Relaxed surfaces of BaO (Fm-3m)

Miller indices refer to the conventional cell with roughly a = 5.5 Å. A slab's termination, or an adsorbate's site, needn't be the most stable one. Unless it was free, the lattice is the bulk crystal's, which may come from another functional.

A (100) slab (5 Ba and 5 O atoms), relaxed in r2SCAN:
10
Lattice="3.9202 0 0 0 3.9202 0 0 0 26.8879" pbc="T T F"
Ba 1.96 1.96 7.933
O 0 0 8.066
O 1.96 1.96 10.587
Ba 0 0 10.661
O 0 0 13.444
Ba 1.96 1.96 13.444
Ba 0 0 16.226
O 1.96 1.96 16.301
O 0 0 18.822
Ba 1.96 1.96 18.955

A (100) slab with Ba2 beyond the crystal's formula (12 Ba and 10 O atoms, net moment 1 μB), relaxed in r2SCAN:
22
Lattice="3.9202 0 0 0 7.8404 0 0 0 29.6599" pbc="T T F"
Ba 1.96 2.15 7.903
Ba 1.96 5.697 7.9
O 0 3.921 8.094
O 1.96 1.956 10.487
O 1.96 5.887 10.473
Ba 0 0.002 10.769
Ba 0 3.921 10.763
O 0 0.005 13.432
Ba 1.96 1.966 13.491
O 0 3.915 13.501
Ba 1.96 5.874 13.48
O 1.96 1.955 16.228
Ba 0 3.926 16.18
O 1.96 5.886 16.159
Ba 0 7.834 16.168
Ba 1.96 1.958 18.891
Ba 1.96 5.88 18.897
O 0 0.004 19.173
O 0 3.914 19.187
O 1.96 5.879 21.566
Ba 0 4.104 21.76
Ba 0 7.651 21.757

A (100) slab (4 Ba and 4 O atoms), relaxed in r2SCAN:
8
Lattice="3.9202 0 0 0 3.9202 0 0 0 24.116" pbc="T T F"
Ba 1.96 1.96 7.929
O 0 0 8.098
O 1.96 1.96 10.519
Ba 0 0 10.658
Ba 1.96 1.96 13.458
O 0 0 13.597
O 1.96 1.96 16.018
Ba 0 0 16.187

A (100) slab with H added as an adsorbate (16 Ba, 1 H and 16 O atoms), relaxed in r2SCAN with the first 16 atoms held:
33
Lattice="7.8404 0 0 0 7.8404 0 0 0 24.116" pbc="T T F"
Ba 1.96 1.96 6.679
Ba 5.88 1.96 6.679
Ba 1.96 5.88 6.679
Ba 5.88 5.88 6.679
O 0 0 6.848
O 3.92 0 6.848
O 0 3.92 6.848
O 3.92 3.92 6.848
O 1.96 1.96 9.269
O 5.88 1.96 9.269
O 1.96 5.88 9.269
O 5.88 5.88 9.269
Ba 0 0 9.408
Ba 3.92 0 9.408
Ba 0 3.92 9.408
Ba 3.92 3.92 9.408
Ba 1.961 1.962 12.148
Ba 5.882 5.883 12.117
Ba 5.881 1.962 12.196
Ba 1.962 5.882 12.196
O 0.017 0.017 12.377
O 3.906 0.018 12.377
O 0.018 3.907 12.377
O 3.905 3.906 12.377
O 5.881 1.963 14.724
O 1.961 5.882 14.724
O 5.882 5.882 14.711
O 1.961 1.962 14.892
Ba 4.001 4.001 14.958
Ba 7.763 4.002 14.958
Ba 4.001 7.764 14.958
Ba 7.763 7.763 14.958
H 1.962 1.963 15.866

A (100) slab with H added as an adsorbate (16 Ba, 1 H and 16 O atoms, net moment 0.9 μB), relaxed in r2SCAN with the first 16 atoms held:
33
Lattice="7.8404 0 0 0 7.8404 0 0 0 24.116" pbc="T T F"
Ba 1.96 1.96 6.679
Ba 5.88 1.96 6.679
Ba 1.96 5.88 6.679
Ba 5.88 5.88 6.679
O 0 0 6.848
O 3.92 0 6.848
O 0 3.92 6.848
O 3.92 3.92 6.848
O 1.96 1.96 9.269
O 5.88 1.96 9.269
O 1.96 5.88 9.269
O 5.88 5.88 9.269
Ba 0 0 9.408
Ba 3.92 0 9.408
Ba 0 3.92 9.408
Ba 3.92 3.92 9.408
Ba 1.961 1.961 12.157
Ba 5.881 1.961 12.224
Ba 1.961 5.881 12.224
Ba 5.881 5.881 12.157
O 0.013 0.013 12.384
O 3.91 0.013 12.384
O 0.013 3.91 12.384
O 3.91 3.91 12.384
O 5.884 1.962 14.743
O 1.963 5.883 14.743
O 1.962 1.962 14.807
O 5.882 5.882 14.753
Ba 3.991 3.991 14.995
Ba 7.772 3.991 14.995
Ba 3.991 7.772 14.995
Ba 7.773 7.772 14.995
H 1.963 1.962 15.791
